Relaxed surfaces of Ru4AlGe3 (R3)

Miller indices refer to the conventional cell with roughly a = 6.8 Å, c = 8.4 Å. A slab's termination, or an adsorbate's site, needn't be the most stable one. Unless it was free, the lattice is the bulk crystal's, which may come from another functional.

A (10-11) slab (3 Al, 9 Ge and 12 Ru atoms), relaxed in r2SCAN with the first 8 atoms held:
24
Lattice="4.8281 0 0 -0.0335 4.828 0 0 0 27.6194" pbc="T T F"
Ru 3.681 3.559 12.038
Ge 4.711 1.014 12.215
Al 1.374 3.43 13.054
Ru 2.406 1.13 13.19
Ru 4.799 0.029 14.471
Ge 3.779 2.601 14.567
Ge 2.219 0.132 15.472
Ru 1.228 2.431 15.582
Ge 4.707 1.004 7.365
Ru 3.9 3.429 7.441
Al 1.482 3.427 8.149
Ru 2.383 1.068 8.382
Ru 0.002 0.005 9.673
Ge 3.834 2.519 9.731
Ge 2.254 0.101 10.647
Ru 1.265 2.406 10.766
Ru 3.647 3.59 16.861
Ge 4.683 1.044 17.07
Al 1.346 3.513 17.887
Ru 2.373 1.175 17.963
Ru 4.648 0.035 19.331
Ge 3.888 2.503 19.549
Ru 1.47 2.613 20.197
Ge 2.089 0.204 20.28

A (01-12) slab (3 Al, 9 Ge and 12 Ru atoms), relaxed in r2SCAN with the first 8 atoms held:
24
Lattice="4.8281 0 0 0 6.8043 0 0 0 24.2186" pbc="T T F"
Ge 3.779 1.745 10.636
Ru 1.228 0.905 11.229
Ge 4.678 5.697 11.278
Ru 2.372 5.087 12.047
Ru 4.766 3.402 12.168
Ge 2.186 2.765 12.947
Ru 3.647 0.812 12.958
Al 1.341 0 13.583
Ge 3.702 4.923 7.256
Ge 4.785 2.279 7.878
Ru 1.264 4.352 7.892
Ru 2.382 1.763 8.665
Ru 4.702 6.772 8.804
Ge 2.221 6.205 9.354
Ru 3.655 4.191 9.618
Al 1.335 3.442 10.168
Ge 3.732 5.144 14.03
Ru 1.167 4.326 14.574
Ge 4.681 2.229 14.885
Ru 2.302 1.745 15.388
Ru 4.761 6.712 15.598
Ru 3.585 4.113 16.215
Ge 2.297 6.237 16.334
Al 1.179 3.639 16.937

A (11-20) slab (4 Al, 12 Ge and 16 Ru atoms), relaxed in r2SCAN with the first 10 atoms held:
32
Lattice="4.8281 0 0 0.067 6.8513 0 0 0 27.5592" pbc="T T F"
Ru 1.08 0.737 12.062
Ru 3.567 5.859 12.155
Ru 2.389 3.251 12.935
Ge 1.015 5.266 12.994
Ge 0.083 2.482 13.545
Ge 2.542 0.726 14.014
Al 3.421 4.788 14.652
Ru 4.857 6.798 14.652
Ru 1.114 4.163 15.464
Ru 3.533 2.434 15.557
Ge 2.406 0.482 7.256
Ru 4.828 0.083 7.936
Al 3.52 4.793 7.949
Ru 1.111 4.246 8.686
Ru 3.476 2.404 8.812
Ge 1.021 1.899 9.389
Ru 2.407 6.649 9.628
Ge 0.099 5.97 10.157
Ge 2.57 4.138 10.615
Al 3.376 1.4 11.243
Ru 4.846 3.358 11.213
Ru 2.433 6.678 16.347
Ge 0.961 1.809 16.402
Ge 0.111 5.921 16.971
Ge 2.553 4.119 17.413
Ru 4.824 3.412 17.996
Al 3.39 1.352 18.167
Ru 1.028 0.759 18.792
Ru 3.521 5.812 18.928
Ru 2.4 3.225 19.665
Ge 1.089 5.321 19.738
Ge 4.796 2.494 20.272

A (2-1-13) slab (5 Al, 15 Ge and 20 Ru atoms), relaxed in r2SCAN with the first 8 atoms held:
40
Lattice="4.8281 0 0 0.0335 10.7659 0 0 0 23.7294" pbc="T T F"
Ge 0.184 1.884 11.54
Ru 1.214 7.05 11.579
Ru 0.096 4.343 11.654
Ge 1.116 9.742 11.839
Al 3.521 8.019 11.913
Ru 2.489 2.707 12.075
Ru 3.667 10.727 12.134
Ge 2.676 5.195 12.189
Ge 0.097 4.04 7.25
Ru 1.178 9.298 7.373
Ge 1.141 1.061 7.453
Ge 2.576 7.276 7.541
Ru 0.119 6.504 7.607
Al 3.478 10.187 7.607
Ru 2.522 4.789 7.788
Ru 3.642 2.04 7.877
Ru 1.179 2.716 9.395
Ge 0.196 8.323 9.411
Ru 0.109 0.035 9.528
Ge 1.108 5.417 9.67
Al 3.504 3.664 9.756
Ru 3.592 6.408 9.944
Ru 2.506 9.155 9.935
Ge 2.652 0.867 10.009
Ge 0.246 6.217 13.724
Ru 1.181 0.611 13.765
Ru 0.14 8.663 13.818
Ge 1.115 3.304 13.978
Al 3.533 1.565 14.093
Ru 2.57 7.015 14.22
Ru 3.671 4.297 14.3
Ge 2.708 9.514 14.348
Ru 1.302 4.93 15.8
Ru 0.187 2.262 15.952
Ge 0.177 10.539 16.082
Ru 2.531 0.523 16.16
Al 3.652 5.887 16.262
Ge 1.185 7.491 16.284
Ru 3.677 8.443 16.359
Ge 2.634 2.988 16.5

A (0001) slab (4 Al, 12 Ge and 16 Ru atoms), relaxed in r2SCAN with the first 14 atoms held:
32
Lattice="6.8043 0 0 -3.4021 5.8927 0 0 0 25.3115" pbc="T T F"
Ru 4.214 0.45 10.974
Ru 1.685 2.018 10.974
Ru 4.307 3.424 10.974
Ge -0.638 1.646 11.814
Ge 2.295 4.517 11.814
Ge -1.658 5.622 11.814
Ru 0 3.928 12.488
Al 3.402 1.964 12.824
Ru 5.087 0.054 13.781
Ru 0.905 1.46 13.781
Ru 4.214 4.379 13.781
Ge -1.107 2.553 14.621
Ge 1.745 3.657 14.621
Ge -0.638 5.575 14.621
Al 0 0 7.418
Ru 0.706 2.386 8.284
Ru -1.688 4.088 8.284
Ru 0.983 5.311 8.284
Ge 2.311 0.582 8.879
Ge 5.144 1.711 8.879
Ge 2.751 3.6 8.879
Ru 0 0 9.861
Al 0 3.928 10.071
Ru 3.402 1.964 15.335
Al 0 0 15.599
Ru 0.758 2.502 16.563
Ru -1.614 3.985 16.563
Ru 0.856 5.298 16.563
Ge 2.224 0.553 17.36
Ge 5.213 1.649 17.36
Ge 2.769 3.69 17.36
Ru 0 0 17.956

A (21-31) slab (5 Al, 15 Ge and 20 Ru atoms), relaxed in r2SCAN with the first 10 atoms held:
40
Lattice="4.8281 0 0 0.1004 10.8254 0 0 0 23.7625" pbc="T T F"
Ge 1.049 7.703 10.093
Al 3.454 6.728 11.516
Ru 2.389 1.488 11.557
Ru 3.567 4.209 11.636
Ge 2.642 9.576 11.788
Ge 0.083 0.566 11.894
Ru 1.147 5.879 12.091
Ru 4.891 8.637 12.148
Ge 1.015 3.382 12.246
Al 3.421 2.407 13.669
Al 3.471 4.524 7.31
Ru 2.478 9.952 7.377
Ge 2.496 7.373 7.468
Ge 1.087 1.227 7.647
Ru 3.534 2.016 7.579
Ge 0.115 9.196 7.584
Ru 1.054 3.732 7.857
Ru 4.846 6.56 7.898
Al 3.369 0.229 9.371
Ru 2.434 5.81 9.419
Ru 3.549 8.523 9.539
Ge 2.556 3.055 9.645
Ge 0.107 4.952 9.747
Ru 1.161 10.196 9.943
Ru 0.038 2.116 9.953
Ru 2.472 7.993 13.724
Ru 3.616 10.72 13.789
Ge 2.573 5.182 13.951
Ge 0.1 7.042 14.033
Ru 1.083 1.568 14.185
Ru 4.86 4.311 14.312
Ge 1.066 9.893 14.393
Ru 2.374 3.598 15.834
Ru 3.485 6.368 15.882
Al 3.551 8.942 15.972
Ge 2.573 0.99 16.118
Ru 1.141 8.033 16.088
Ge 4.834 2.717 16.206
Ru 0.056 0.19 16.369
Ge 1.077 5.606 16.522

A (02-21) slab (4 Al, 12 Ge and 16 Ru atoms), relaxed in r2SCAN with the first 14 atoms held:
32
Lattice="6.8043 0 0 -3.4021 5.9473 0 0 0 25.2009" pbc="T T F"
Ge 2.765 0.549 10.619
Al 0 1.607 10.652
Ge 2.295 3.498 10.69
Ru 4.307 2.344 11.444
Ru 0 3.94 11.469
Ru -2.59 5.309 11.47
Ge 1.745 5.864 12.429
Ru 1.685 1.88 12.772
Ge -0.638 2.55 13.4
Al 3.402 3.608 13.433
Ge -1.107 5.499 13.471
Ru 0.905 4.345 14.225
Ru 3.402 5.94 14.25
Ru 4.214 1.362 14.251
Ru -1.768 3.815 7.395
Ge 2.806 4.463 7.897
Ge 5.688 1.579 7.959
Al -0.086 5.493 8.004
Ru 0.919 0.453 8.661
Ru 3.266 1.933 8.693
Ru 0.863 3.213 8.699
Ge -1.664 3.848 9.704
Ru 1.692 5.827 9.946
Ge 1.758 1.906 15.178
Ru -1.7 3.885 15.407
Ge 2.74 4.535 16.269
Al 0.018 5.677 16.28
Ge 5.695 1.551 16.375
Ru 0.985 0.359 16.898
Ru 3.398 2.181 16.947
Ru 0.698 3.299 16.893
Ge -1.601 4.025 17.861

A (10-14) slab (6 Al, 18 Ge and 24 Ru atoms), relaxed in r2SCAN with the first 16 atoms held:
48
Lattice="6.8043 0 0 0 8.3432 0 0 0 25.5255" pbc="T T F"
Ru 2.59 2.822 11.175
Ge 1.107 4.824 11.352
Al 0 7.567 11.443
Ru 5.119 1.345 11.702
Ge 5.06 3.784 11.723
Ru 3.402 5.605 11.788
Ru 2.497 0.021 12.175
Ge 0.638 1.978 12.368
Ru 5.992 5.616 13.157
Ge 4.509 7.618 13.334
Al 3.402 2.018 13.426
Ru 1.717 4.139 13.684
Ge 1.658 6.578 13.706
Ru 0 0.056 13.771
Ru 5.899 2.815 14.158
Ge 4.04 4.772 14.351
Ru 2.643 5.56 7.433
Ge 1.113 7.531 7.447
Al 0.048 2.014 7.588
Ge 4.935 6.514 7.725
Ru 5.056 4.049 7.872
Ru 3.322 0.052 8.095
Ge 0.584 4.666 8.197
Ru 2.44 2.825 8.264
Ru 6.114 8.326 9.097
Ge 4.54 1.964 9.203
Al 3.401 4.743 9.547
Ge 1.662 0.969 9.771
Ru 1.728 6.869 9.784
Ru 0.001 2.828 9.909
Ru 5.928 5.554 10.161
Ge 4.094 7.566 10.382
Ru 2.61 0.036 15.123
Ge 1.139 2.046 15.237
Al 0.005 4.805 15.417
Ge 5.044 0.996 15.592
Ru 3.412 2.847 15.748
Ru 5.165 6.91 15.663
Ru 2.549 5.555 16.224
Ge 0.827 7.485 16.54
Ru 6.003 2.789 17.116
Ge 4.508 4.756 17.356
Al 3.448 7.575 17.408
Ru 1.627 1.362 17.509
Ge 1.446 3.802 17.626
Ru 6.658 5.651 17.68
Ru 5.8 0.156 17.797
Ge 3.955 1.734 18.124

A (3-2-12) slab (6 Al, 18 Ge and 24 Ru atoms), relaxed in r2SCAN with the first 16 atoms held:
48
Lattice="6.8516 0 0 -0.0472 8.343 0 0 0 25.4191" pbc="T T F"
Al 4.821 3.597 11.147
Ru 6.7 5.56 11.294
Ru 0.795 0.022 11.71
Ge 2.53 1.819 11.741
Ru 2.468 4.257 11.782
Ge 4.176 6.337 12.063
Ge 5.323 0.846 12.16
Ru -0.006 2.777 12.303
Al 1.395 6.372 13.116
Ru 3.275 8.334 13.262
Ru 4.221 2.797 13.678
Ge 5.956 4.593 13.71
Ru 5.894 7.031 13.751
Ge 0.798 0.769 14.032
Ge 1.897 3.621 14.129
Ru 3.42 5.552 14.272
Al 4.686 6.631 7.464
Ru 6.579 8.271 7.683
Ge 2.295 4.675 7.831
Ru 0.643 2.877 7.885
Ge 4.152 0.801 8.03
Ru 2.285 7.097 7.987
Ge 5.294 3.74 8.129
Ru -0.028 5.678 8.369
Al 1.486 0.937 9.142
Ru 3.354 2.831 9.224
Ru 5.896 1.504 9.804
Ru 4.165 5.56 9.754
Ge 5.85 7.419 9.883
Ge 0.747 3.576 10.118
Ru 3.454 0.03 10.331
Ge 1.885 6.431 10.28
Al 4.92 0.765 15.1
Ru 6.753 2.768 15.238
Ru 0.81 5.547 15.581
Ru 2.529 1.503 15.652
Ge 2.5 7.394 15.659
Ge 4.229 3.613 15.912
Ge 5.367 6.458 16.233
Ru 0.162 0.011 16.351
Ru 3.24 5.538 17.15
Al 1.401 3.536 17.164
Ru 4.098 8.321 17.383
Ru 5.911 4.294 17.527
Ge 5.859 1.804 17.701
Ge 1.947 0.896 17.994
Ru 3.557 2.777 18.007
Ge 0.875 6.09 17.995
